Relaxed structures from a DFT study of these cases:
- the B-O pair (interstitial B and interstitial O) in Cu (Fm-3m); 108-site supercell
- interstitial B in Cu (Fm-3m); 108-site supercell
- interstitial O in Cu (Fm-3m); 108-site supercell

They can include metastable forms, forms that only their symmetry keeps from distorting, and reference structures, such as a clean host or a free molecule. Many lattices were held, and may come from another functional. Learned potentials proposed many of the starting structures, and made any amorphous part.

A supercell with interstitial B and interstitial O (1 B, 108 Cu and 1 O atoms), relaxed in r2SCAN:
110
Lattice="0 0 10.7158 10.7158 0 0 0 10.7158 0" pbc="T T T"
Cu 6.924 3.572 0.014
Cu 2.031 3.572 1.745
Cu 0.004 1.626 1.79
Cu 3.612 1.735 1.792
Cu 7.105 1.747 1.815
Cu 5.317 3.572 1.823
Cu 3.612 5.409 1.792
Cu 7.105 5.397 1.815
Cu 0.004 5.518 1.79
Cu 1.818 7.18 1.796
Cu 5.353 7.171 1.797
Cu 8.905 7.198 1.812
Cu 0.011 8.93 1.797
Cu 3.585 8.93 1.797
Cu 7.121 8.93 1.797
Cu 1.818 10.68 1.796
Cu 5.353 10.688 1.797
Cu 8.905 10.661 1.812
B 0.128 3.572 1.914
Cu 8.84 3.572 1.962
Cu 8.912 1.742 3.618
Cu 1.787 1.791 3.573
Cu 5.349 1.761 3.594
Cu 3.599 3.572 3.609
Cu 7.092 3.572 3.627
Cu 1.787 5.352 3.573
Cu 5.349 5.383 3.594
Cu 8.912 5.402 3.618
Cu 0.01 7.18 3.604
Cu 3.57 7.152 3.583
Cu 7.129 7.165 3.589
Cu 1.803 8.93 3.589
Cu 5.347 8.93 3.588
Cu 8.92 8.93 3.594
Cu 0.01 10.68 3.604
Cu 3.57 10.708 3.583
Cu 7.129 10.695 3.589
Cu 10.675 3.572 3.817
Cu 0.006 1.735 5.398
Cu 3.571 1.772 5.357
Cu 7.123 1.763 5.365
Cu 1.823 3.572 5.385
Cu 5.341 3.572 5.369
Cu 8.88 3.572 5.43
Cu 0.006 5.409 5.398
Cu 3.571 5.372 5.357
Cu 7.123 5.381 5.365
Cu 1.797 7.152 5.356
Cu 5.346 7.158 5.36
Cu 8.922 7.17 5.365
Cu 0.011 8.93 5.371
Cu 3.572 8.93 5.358
Cu 7.127 8.93 5.363
Cu 1.797 10.708 5.356
Cu 5.346 10.702 5.36
Cu 8.922 10.69 5.365
Cu 8.916 1.735 7.12
Cu 1.808 1.761 7.135
Cu 5.344 1.765 7.13
Cu 0.037 3.572 7.103
Cu 3.583 3.572 7.127
Cu 7.094 3.572 7.122
Cu 1.808 5.383 7.135
Cu 5.344 5.379 7.13
Cu 8.916 5.409 7.12
Cu 0.011 7.171 7.139
Cu 3.574 7.158 7.132
Cu 7.126 7.164 7.132
Cu 1.802 8.93 7.133
Cu 5.346 8.93 7.132
Cu 8.921 8.93 7.132
Cu 0.011 10.688 7.139
Cu 3.574 10.702 7.132
Cu 7.126 10.696 7.132
Cu 8.944 3.572 8.71
Cu 0.029 1.747 8.891
Cu 3.579 1.763 8.909
Cu 7.115 1.754 8.901
Cu 1.841 3.572 8.878
Cu 5.336 3.572 8.879
Cu 0.029 5.397 8.891
Cu 3.579 5.381 8.909
Cu 7.115 5.389 8.901
Cu 1.803 7.165 8.915
Cu 5.346 7.164 8.912
Cu 8.924 7.18 8.897
Cu 0.011 8.93 8.907
Cu 3.577 8.93 8.913
Cu 7.127 8.93 8.913
Cu 1.803 10.695 8.915
Cu 5.346 10.696 8.912
Cu 8.924 10.68 8.897
Cu 0.176 3.572 10.626
O 8.857 3.572 10.643
Cu 8.923 1.599 10.709
Cu 1.832 1.742 10.698
Cu 5.334 1.735 10.702
Cu 3.644 3.572 10.666
Cu 1.832 5.402 10.698
Cu 5.334 5.409 10.702
Cu 8.923 5.545 10.709
Cu 0.026 7.198 10.691
Cu 3.579 7.17 10.708
Cu 7.111 7.18 10.71
Cu 1.808 8.93 10.706
Cu 5.346 8.93 10.707
Cu 8.92 8.93 10.705
Cu 0.026 10.661 10.691
Cu 3.579 10.69 10.708
Cu 7.111 10.68 10.71

A supercell with interstitial B and interstitial O (1 B, 108 Cu and 1 O atoms), relaxed in r2SCAN:
110
Lattice="0 0 10.7158 10.7158 0 0 0 10.7158 0" pbc="T T T"
Cu 5.358 0.004 1.786
Cu 0 1.452 1.786
Cu 3.611 1.772 1.786
Cu 7.105 1.772 1.786
B 0 3.356 1.786
Cu 1.946 3.582 1.786
Cu 5.358 3.562 1.786
Cu 8.77 3.582 1.786
Cu 0 5.286 1.786
Cu 3.636 5.359 1.786
Cu 7.079 5.359 1.786
Cu 1.974 7.15 1.786
Cu 8.742 7.15 1.786
O 0 7.22 1.786
Cu 5.358 7.152 1.786
Cu 3.627 8.941 1.786
Cu 7.089 8.941 1.786
Cu 0 9.184 1.786
Cu 1.895 10.687 1.786
Cu 8.821 10.687 1.786
Cu 3.592 0.011 3.593
Cu 7.124 0.011 3.593
Cu 1.79 1.783 3.576
Cu 5.358 1.78 3.59
Cu 8.926 1.783 3.576
Cu 3.606 3.564 3.604
Cu 7.11 3.564 3.604
Cu 1.829 5.355 3.615
Cu 5.358 5.356 3.599
Cu 8.886 5.355 3.615
Cu 3.609 7.149 3.609
Cu 7.107 7.149 3.609
Cu 1.826 8.943 3.612
Cu 5.358 8.945 3.597
Cu 8.889 8.943 3.612
Cu 0 3.582 3.732
Cu 0 10.687 3.681
Cu 0 7.15 3.76
Cu 1.807 0.011 5.378
Cu 5.358 0.011 5.372
Cu 8.909 0.011 5.378
Cu 0 1.772 5.397
Cu 3.579 1.786 5.365
Cu 7.137 1.786 5.365
Cu 1.818 3.564 5.392
Cu 5.358 3.563 5.377
Cu 8.898 3.564 5.392
Cu 0 5.359 5.422
Cu 3.593 5.354 5.379
Cu 7.123 5.354 5.379
Cu 1.823 7.149 5.395
Cu 8.893 7.149 5.395
Cu 5.358 7.152 5.378
Cu 0 8.941 5.413
Cu 3.592 8.942 5.377
Cu 7.124 8.942 5.377
Cu 0 0.004 7.144
Cu 3.586 0.011 7.144
Cu 7.129 0.011 7.144
Cu 1.804 1.78 7.144
Cu 5.358 1.782 7.144
Cu 8.912 1.78 7.144
Cu 0 3.562 7.144
Cu 3.591 3.563 7.144
Cu 7.125 3.563 7.144
Cu 1.813 5.356 7.144
Cu 5.358 5.358 7.144
Cu 8.903 5.356 7.144
Cu 0 7.152 7.144
Cu 3.592 7.152 7.144
Cu 7.124 7.152 7.144
Cu 1.811 8.945 7.144
Cu 5.358 8.946 7.144
Cu 8.905 8.945 7.144
Cu 1.807 0.011 8.91
Cu 5.358 0.011 8.915
Cu 8.909 0.011 8.91
Cu 0 1.772 8.891
Cu 3.579 1.786 8.923
Cu 7.137 1.786 8.923
Cu 1.818 3.564 8.896
Cu 5.358 3.563 8.911
Cu 8.898 3.564 8.896
Cu 0 5.359 8.865
Cu 3.593 5.354 8.909
Cu 7.123 5.354 8.909
Cu 1.823 7.149 8.893
Cu 8.893 7.149 8.893
Cu 5.358 7.152 8.91
Cu 0 8.941 8.875
Cu 3.592 8.942 8.91
Cu 7.124 8.942 8.91
Cu 0 7.15 10.528
Cu 0 3.582 10.556
Cu 0 10.687 10.607
Cu 3.592 0.011 10.695
Cu 7.124 0.011 10.695
Cu 1.79 1.783 10.712
Cu 5.358 1.78 10.698
Cu 8.926 1.783 10.712
Cu 3.606 3.564 10.684
Cu 7.11 3.564 10.684
Cu 1.829 5.355 10.672
Cu 5.358 5.356 10.689
Cu 8.886 5.355 10.672
Cu 3.609 7.149 10.679
Cu 7.107 7.149 10.679
Cu 1.826 8.943 10.675
Cu 5.358 8.945 10.691
Cu 8.889 8.943 10.675

A supercell with interstitial B and interstitial O (1 B, 108 Cu and 1 O atoms), relaxed in r2SCAN:
110
Lattice="0 0 10.7158 10.7158 0 0 0 10.7158 0" pbc="T T T"
Cu 1.817 10.67 1.598
Cu 10.664 1.601 1.734
Cu 1.978 3.625 1.727
Cu 3.634 1.783 1.755
Cu 7.127 1.774 1.776
B 0.046 3.528 1.832
Cu 5.376 3.585 1.776
Cu 8.804 3.588 1.778
Cu 3.628 5.397 1.772
Cu 7.12 5.382 1.779
Cu 10.708 5.482 1.778
Cu 1.813 7.142 1.759
Cu 5.373 7.149 1.777
Cu 8.896 7.154 1.775
Cu 3.609 8.905 1.763
Cu 7.128 8.911 1.774
Cu 10.692 8.897 1.762
Cu 5.391 10.702 1.76
Cu 8.868 10.666 1.76
Cu 1.763 2.013 3.549
O 1.776 0.047 3.562
Cu 5.389 1.804 3.583
Cu 8.897 1.802 3.587
Cu 3.633 3.604 3.593
Cu 7.125 3.586 3.595
Cu 1.797 5.364 3.583
Cu 5.374 5.372 3.585
Cu 8.902 5.377 3.591
Cu 3.602 7.125 3.581
Cu 7.136 7.137 3.58
Cu 10.689 7.142 3.599
Cu 1.795 8.772 3.581
Cu 5.385 8.903 3.581
Cu 8.884 8.893 3.587
Cu 3.743 10.708 3.568
Cu 7.138 10.71 3.582
Cu 10.528 10.67 3.603
Cu 10.657 3.625 3.764
Cu 5.38 -0.001 5.386
Cu 3.59 1.807 5.376
Cu 7.14 1.791 5.377
Cu 10.685 1.783 5.42
Cu 1.807 3.604 5.419
Cu 5.37 3.581 5.379
Cu 8.882 3.585 5.415
Cu 3.589 5.363 5.375
Cu 7.134 5.366 5.376
Cu 10.701 5.397 5.414
Cu 1.795 7.125 5.388
Cu 5.364 7.141 5.372
Cu 8.908 7.142 5.378
Cu 3.594 8.915 5.38
Cu 7.133 8.919 5.377
Cu 10.693 8.905 5.395
Cu 8.892 10.708 5.398
Cu 1.782 10.708 5.529
Cu 5.363 5.366 7.149
Cu 7.134 7.144 7.15
Cu 5.364 8.924 7.15
Cu 3.6 -0.001 7.166
Cu 1.797 1.804 7.175
Cu 5.365 1.786 7.151
Cu 8.906 1.783 7.165
Cu 3.593 3.581 7.156
Cu 7.128 3.579 7.157
Cu 10.706 3.585 7.162
Cu 1.799 5.372 7.16
Cu 8.908 5.373 7.158
Cu 3.586 7.141 7.15
Cu 10.707 7.149 7.158
Cu 1.795 8.903 7.171
Cu 8.908 8.92 7.155
Cu 7.134 10.71 7.155
Cu 10.69 10.702 7.177
Cu 3.591 1.791 8.926
Cu 7.137 1.786 8.923
Cu 10.706 1.774 8.913
Cu 1.809 3.586 8.911
Cu 5.372 3.579 8.914
Cu 8.903 3.58 8.909
Cu 3.59 5.366 8.92
Cu 7.137 5.366 8.923
Cu 10.709 5.382 8.906
Cu 1.794 7.137 8.922
Cu 5.364 7.144 8.92
Cu 8.914 7.142 8.923
Cu 3.591 8.919 8.919
Cu 7.135 8.92 8.921
Cu 10.704 8.911 8.914
Cu 1.796 10.71 8.924
Cu 5.369 10.71 8.92
Cu 8.91 10.706 8.923
Cu 10.708 3.588 10.59
Cu 1.802 1.802 10.682
Cu 5.379 1.783 10.692
Cu 8.902 1.778 10.688
Cu 3.629 3.585 10.668
Cu 7.123 3.58 10.689
Cu 1.805 5.377 10.688
Cu 5.372 5.373 10.694
Cu 8.91 5.37 10.696
Cu 3.592 7.142 10.694
Cu 7.138 7.142 10.7
Cu 10.705 7.154 10.682
Cu 1.801 8.893 10.67
Cu 5.369 8.92 10.694
Cu 8.904 8.913 10.69
Cu 3.612 10.708 10.678
Cu 7.137 10.706 10.696
Cu 10.69 10.666 10.654

A supercell with interstitial B and interstitial O (1 B, 108 Cu and 1 O atoms), relaxed in r2SCAN:
110
Lattice="0 0 10.7158 10.7158 0 0 0 10.7158 0" pbc="T T T"
Cu 2.152 3.377 1.591
Cu 10.521 5.724 1.591
Cu 3.68 1.669 1.79
Cu 10.708 1.687 1.778
Cu 7.12 1.763 1.777
Cu 5.352 3.563 1.777
Cu 8.831 3.564 1.778
Cu 3.63 5.39 1.766
Cu 7.125 5.371 1.779
Cu 1.818 7.202 1.766
Cu 5.376 7.167 1.777
Cu 8.812 7.252 1.79
Cu 3.595 8.948 1.777
Cu 10.707 8.923 1.777
Cu 7.114 8.957 1.78
Cu 1.799 10.696 1.779
Cu 5.386 10.686 1.78
Cu 8.907 10.691 1.777
B 0.097 3.669 1.883
O 0.878 4.449 2.664
Cu 1.812 1.728 3.598
Cu 8.859 1.715 3.596
Cu 5.377 1.761 3.592
Cu 3.63 3.552 3.604
Cu 7.125 3.565 3.585
Cu 5.355 5.367 3.581
Cu 8.872 5.384 3.598
Cu 3.635 7.206 3.575
Cu 7.114 7.162 3.589
Cu 10.696 7.202 3.604
Cu 1.795 8.927 3.581
Cu 5.37 8.942 3.585
Cu 8.905 8.949 3.592
Cu 3.59 10.686 3.589
Cu 7.126 10.698 3.585
Cu 10.709 10.696 3.585
Cu 1.974 5.546 3.76
Cu 10.521 3.377 3.938
Cu 3.58 1.774 5.366
Cu 7.122 1.762 5.381
Cu 1.818 3.552 5.416
Cu 5.376 3.563 5.381
Cu 3.635 5.361 5.42
Cu 7.114 5.375 5.376
Cu 10.696 5.39 5.416
Cu 1.789 7.206 5.42
Cu 5.364 7.161 5.375
Cu 8.918 7.152 5.366
Cu 3.589 8.936 5.375
Cu 7.134 8.929 5.371
Cu 10.707 8.948 5.381
Cu 1.803 10.686 5.376
Cu 5.357 10.706 5.371
Cu 8.906 10.694 5.381
Cu 0.004 1.669 5.466
Cu 8.812 3.575 5.466
Cu 5.357 1.768 7.143
Cu 10.707 3.563 7.138
Cu 1.795 5.367 7.141
Cu 7.134 7.157 7.143
Cu 5.361 8.933 7.147
Cu 8.911 8.929 7.143
Cu 3.585 10.706 7.143
Cu 7.13 10.702 7.149
Cu 1.806 1.761 7.163
Cu 8.902 1.758 7.161
Cu 3.595 3.563 7.162
Cu 7.114 3.566 7.171
Cu 5.37 5.37 7.156
Cu 8.905 5.378 7.163
Cu 3.589 7.161 7.15
Cu 10.707 7.167 7.162
Cu 1.799 8.942 7.156
Cu 10.71 10.686 7.171
Cu 3.595 1.762 8.908
Cu 7.134 1.769 8.92
Cu 10.707 1.763 8.906
Cu 1.799 3.565 8.911
Cu 5.386 3.566 8.9
Cu 8.907 3.563 8.906
Cu 3.59 5.375 8.9
Cu 7.126 5.371 8.912
Cu 10.709 5.371 8.911
Cu 1.803 7.162 8.9
Cu 5.357 7.157 8.92
Cu 8.906 7.167 8.908
Cu 3.585 8.929 8.92
Cu 7.13 8.935 8.916
Cu 10.71 8.957 8.9
Cu 1.799 10.698 8.912
Cu 5.363 10.702 8.916
Cu 8.913 10.706 8.92
Cu 1.81 1.715 10.644
Cu 3.68 3.575 10.598
Cu 10.708 3.564 10.617
Cu 8.859 5.382 10.644
Cu 0.004 7.252 10.598
Cu 5.375 1.758 10.688
Cu 8.901 1.757 10.687
Cu 7.12 3.563 10.693
Cu 1.812 5.384 10.658
Cu 5.377 5.378 10.691
Cu 3.58 7.152 10.704
Cu 7.122 7.167 10.692
Cu 1.806 8.949 10.691
Cu 5.357 8.929 10.697
Cu 8.902 8.947 10.688
Cu 3.595 10.694 10.692
Cu 7.134 10.706 10.698
Cu 10.707 10.691 10.693

A supercell with interstitial B and interstitial O (1 B, 108 Cu and 1 O atoms), relaxed in r2SCAN:
110
Lattice="0 0 10.7158 10.7158 0 0 0 10.7158 0" pbc="T T T"
Cu 0 0.01 0.001
Cu 0 3.603 0.01
Cu 0 5.783 1.348
Cu 1.977 3.502 1.716
Cu 8.739 3.502 1.716
Cu 1.788 0 1.781
Cu 8.928 0 1.781
Cu 3.627 1.734 1.778
Cu 7.089 1.734 1.778
Cu 0 1.796 1.817
Cu 5.358 3.564 1.778
Cu 3.615 5.375 1.766
Cu 7.101 5.375 1.766
Cu 1.866 7.224 1.764
Cu 5.358 7.166 1.777
Cu 8.85 7.224 1.764
Cu 0 8.934 1.762
Cu 3.597 8.959 1.778
Cu 7.119 8.959 1.778
Cu 5.358 10.695 1.782
B 0 3.84 2.054
O 0 4.832 3.046
Cu 0 0.019 3.587
Cu 1.885 1.72 3.596
Cu 8.831 1.72 3.596
Cu 5.358 1.759 3.591
Cu 3.615 3.551 3.589
Cu 7.101 3.551 3.589
Cu 1.919 5.39 3.604
Cu 5.358 5.365 3.579
Cu 8.796 5.39 3.604
Cu 3.591 7.165 3.575
Cu 7.124 7.165 3.575
Cu 0 7.253 3.575
Cu 1.802 8.949 3.576
Cu 5.358 8.918 3.58
Cu 8.914 8.949 3.576
Cu 3.603 10.684 3.583
Cu 7.112 10.684 3.583
Cu 0 3.134 3.997
Cu 3.6 1.763 5.385
Cu 7.116 1.763 5.385
Cu 1.866 3.55 5.438
Cu 5.358 3.563 5.38
Cu 8.85 3.55 5.438
Cu 3.591 5.361 5.379
Cu 7.124 5.361 5.379
Cu 1.775 7.149 5.363
Cu 5.358 7.147 5.361
Cu 8.941 7.149 5.363
Cu 3.583 8.917 5.365
Cu 7.133 8.917 5.365
Cu 0 8.955 5.381
Cu 1.824 10.683 5.381
Cu 5.358 10.696 5.372
Cu 8.892 10.683 5.381
Cu 0 5.361 5.467
Cu 0 1.588 5.561
Cu 0 3.548 7.148
Cu 5.358 5.366 7.132
Cu 3.583 7.151 7.131
Cu 7.133 7.151 7.131
Cu 1.808 8.929 7.143
Cu 5.358 8.925 7.139
Cu 8.908 8.929 7.143
Cu 1.823 1.759 7.184
Cu 5.358 1.769 7.154
Cu 8.892 1.759 7.184
Cu 3.597 3.564 7.173
Cu 7.119 3.564 7.173
Cu 1.802 5.362 7.163
Cu 8.914 5.362 7.163
Cu 0 7.167 7.169
Cu 0 10.669 7.208
Cu 3.591 10.701 7.151
Cu 7.125 10.701 7.151
Cu 1.809 -0.001 8.929
Cu 8.907 -0.001 8.929
Cu 0 1.787 8.94
Cu 3.591 1.775 8.928
Cu 7.125 1.775 8.928
Cu 1.788 3.567 8.93
Cu 5.358 3.568 8.909
Cu 8.928 3.567 8.93
Cu 0 5.373 8.949
Cu 3.603 5.369 8.898
Cu 7.112 5.369 8.898
Cu 1.824 7.167 8.897
Cu 5.358 7.158 8.91
Cu 8.892 7.167 8.897
Cu 3.591 8.937 8.916
Cu 7.125 8.937 8.916
Cu 0 8.994 8.883
Cu 5.358 10.707 8.921
Cu 0 7.347 10.518
Cu 1.81 1.758 10.688
Cu 5.358 1.767 10.697
Cu 8.906 1.758 10.688
Cu 3.627 3.564 10.664
Cu 7.089 3.564 10.664
Cu 1.885 5.382 10.65
Cu 5.358 5.377 10.689
Cu 8.831 5.382 10.65
Cu 3.6 7.17 10.693
Cu 7.116 7.17 10.693
Cu 5.358 8.94 10.699
Cu 1.823 8.969 10.689
Cu 8.892 8.969 10.689
Cu 3.591 10.714 10.704
Cu 7.125 10.714 10.704
